Relaxed crystal structures

KLa3P2S2 (R-3m), relaxed in r2SCAN+rVV10:
{"group": "R-3m", "cell": {"a": 4.277, "c": 42.712}, "sites": [["K", "3a", 0, 0, 0], ["La", "3b", 0, 0, 0.5], ["La", "6c", 0, 0, 0.249], ["P", "6c", 0, 0, 0.1258], ["S", "6c", 0, 0, 0.3822]]}

KLaTeS (R-3m), relaxed in r2SCAN+rVV10:
{"group": "R-3m", "cell": {"a": 4.456, "c": 46.312}, "sites": [["La", "3a", 0, 0, 0], ["La", "3b", 0, 0, 0.5], ["K", "6c", 0, 0, 0.2422], ["S", "6c", 0, 0, 0.1353], ["Te", "6c", 0, 0, 0.3743]]}

La2TeF4 (R-3m), relaxed in r2SCAN+rVV10:
{"group": "R-3m", "cell": {"a": 4.212, "c": 24.403}, "sites": [["Te", "3a", 0, 0, 0], ["La", "6c", 0, 0, 0.2384], ["F", "6c", 0, 0, 0.1394], ["F", "6c", 0, 0, 0.436]]}

K3La3Te2S4 (R-3m), relaxed in r2SCAN+rVV10:
{"group": "R-3m", "cell": {"a": 4.382, "c": 68.609}, "sites": [["La", "3a", 0, 0, 0], ["La", "6c", 0, 0, 0.115], ["K", "3b", 0, 0, 0.5], ["K", "6c", 0, 0, 0.2706], ["Te", "6c", 0, 0, 0.3615], ["S", "6c", 0, 0, 0.4266], ["S", "6c", 0, 0, 0.1967]]}

K3La3Te2S4 (R-3m), relaxed in r2SCAN:
{"group": "R-3m", "cell": {"a": 4.405, "c": 69.191}, "sites": [["La", "3a", 0, 0, 0], ["La", "6c", 0, 0, 0.1149], ["K", "3b", 0, 0, 0.5], ["K", "6c", 0, 0, 0.2706], ["Te", "6c", 0, 0, 0.3613], ["S", "6c", 0, 0, 0.4268], ["S", "6c", 0, 0, 0.197]]}

K3La3Te2S4 (P-3m1), relaxed in r2SCAN+rVV10:
{"group": "P-3m1", "cell": {"a": 4.392, "c": 22.706}, "sites": [["La", "1a", 0, 0, 0], ["Te", "2d", "1/3", "2/3", 0.0848], ["K", "2d", "1/3", "2/3", 0.8118], ["S", "2c", 0, 0, 0.279], ["La", "2d", "1/3", "2/3", 0.3442], ["S", "2d", "1/3", "2/3", 0.5907], ["K", "1b", 0, 0, 0.5]]}
